Relaxed structures: Im-3m Na(110) on P6/mmm TiB2(10-12)

3 cells of Na(110) on 2 of TiB2(10-12), with [1-10] along [1-210]; the film is strained by +2.3% and −2.0% in the plane and +0.6% along its normal. The learned potential PET-MAD placed the film on the substrate, for up to three pairs of terminations. DFT then relaxed up to 6 Å on each side of the interface, with the rest of the substrate held and the rest of the film rigid, and the same atoms of each slab alone.

The interface (B32Na12Ti16), relaxed in r2SCAN+rVV10:
60
Lattice="-6.0529 0 0 -3.0264 -6.1514 0 0 0 33.6" pbc="T T F"
Ti -6.054 -5.563 6.527
Ti -3.028 -5.563 6.527
B -6.053 -1.766 6.963
B -3.026 -1.766 6.963
B -4.539 -1.032 7.212
B -1.513 -1.032 7.212
Ti -7.567 -3.297 7.82
Ti -4.541 -3.297 7.82
B -7.567 -5.669 8.246
B -4.54 -5.669 8.246
B -6.054 -4.914 8.703
B -3.027 -4.914 8.703
Ti -6.053 -1.09 9.207
Ti -3.026 -1.09 9.207
B -6.053 -3.43 9.65
B -3.027 -3.43 9.65
B -4.54 -2.678 10.086
B -1.514 -2.678 10.086
Ti -7.566 -5.018 10.546
Ti -4.54 -5.018 10.546
B -4.54 -1.193 11.012
B -1.513 -1.193 11.012
B -6.053 -0.451 11.459
B -3.026 -0.451 11.459
Ti -6.053 -2.789 11.92
Ti -3.026 -2.789 11.92
B -6.052 -5.119 12.381
B -3.026 -5.118 12.381
B -7.566 -4.371 12.828
B -4.54 -4.372 12.829
Ti -4.539 -0.548 13.307
Ti -1.512 -0.548 13.307
B -4.539 -2.882 13.752
B -1.513 -2.882 13.755
B -6.053 -2.121 14.2
B -3.026 -2.121 14.2
Ti -6.053 -4.49 14.643
Ti -3.026 -4.49 14.642
B -6.052 -0.644 15.175
B -3.025 -0.644 15.175
B -7.565 -6.052 15.639
B -4.539 -6.053 15.637
Ti -4.538 -2.273 15.964
Ti -1.512 -2.275 15.978
B -7.565 -4.509 16.495
B -4.538 -4.507 16.489
B -6.054 -3.734 16.79
B -3.023 -3.735 16.791
Na -6.055 -0.101 17.924
Na -3.023 -0.101 17.924
Na -4.535 -3.237 18.917
Na -7.564 -3.313 19.184
Na -4.588 -5.411 21.48
Na -4.582 -1.118 21.461
Na -7.548 -5.329 24.417
Na -4.521 -3.279 24.417
Na -1.495 -1.229 24.417
Na -4.521 -5.325 27.389
Na -7.548 -3.275 27.389
Na -4.521 -1.225 27.389

The strained slab of Im-3m Na(110) alone (Na12), relaxed in r2SCAN+rVV10:
12
Lattice="-6.0529 0 0 -3.0264 -6.1514 0 0 0 22.4" pbc="T T F"
Na -7.534 -5.337 6.778
Na -4.501 -3.292 6.762
Na -1.479 -1.24 6.777
Na -4.521 -5.339 9.7
Na -7.549 -3.289 9.704
Na -4.521 -1.249 9.696
Na -7.545 -5.341 12.666
Na -4.519 -3.291 12.666
Na -1.492 -1.24 12.666
Na -4.519 -5.337 15.638
Na -7.545 -3.287 15.638
Na -4.519 -1.236 15.638

The interface (B32Na12Ti16), relaxed in r2SCAN+rVV10:
60
Lattice="-6.0529 0 0 -3.0264 -6.1514 0 0 0 34.56" pbc="T T F"
B -6.051 -1.848 6.601
B -3.025 -1.848 6.601
B -4.539 -1.077 6.888
B -1.512 -1.077 6.888
Ti -7.566 -3.283 7.305
Ti -4.54 -3.283 7.305
B -7.566 -5.676 7.711
B -4.539 -5.676 7.711
B -6.053 -4.928 8.143
B -3.027 -4.928 8.143
Ti -6.053 -1.061 8.7
Ti -3.027 -1.061 8.7
B -6.053 -3.439 9.131
B -3.027 -3.439 9.131
B -4.54 -2.682 9.583
B -1.514 -2.682 9.583
Ti -7.566 -5.01 10.033
Ti -4.54 -5.01 10.033
B -4.54 -1.19 10.502
B -1.513 -1.19 10.502
B -6.053 -0.445 10.955
B -3.027 -0.445 10.955
Ti -6.053 -2.783 11.407
Ti -3.026 -2.783 11.407
B -6.054 -5.111 11.872
B -3.027 -5.111 11.872
B -7.566 -4.364 12.319
B -4.54 -4.365 12.319
Ti -4.54 -0.546 12.795
Ti -1.514 -0.547 12.794
B -4.54 -2.882 13.241
B -1.514 -2.883 13.245
B -6.054 -2.134 13.696
B -3.025 -2.134 13.696
Ti -6.052 -4.466 14.142
Ti -3.028 -4.466 14.142
B -6.054 -0.648 14.638
B -3.025 -0.648 14.638
B -7.566 -6.045 15.092
B -4.539 -6.045 15.092
Ti -4.539 -2.238 15.481
Ti -1.512 -2.238 15.511
B -7.566 -4.516 16.073
B -4.54 -4.515 16.069
B -6.05 -3.809 16.382
B -3.029 -3.809 16.382
Ti -6.053 -6.079 16.806
Ti -3.023 -6.079 16.806
Na -4.54 -2.711 18.537
Na -7.567 -3.701 18.678
Na -1.513 -0.247 19.695
Na -4.55 -0.148 21.667
Na -4.555 -4.098 22.156
Na -1.53 -2.365 22.267
Na -7.623 -4.264 25.105
Na -4.597 -2.214 25.105
Na -1.571 -0.163 25.105
Na -4.597 -4.26 28.077
Na -1.57 -2.21 28.077
Na -4.597 -0.159 28.077
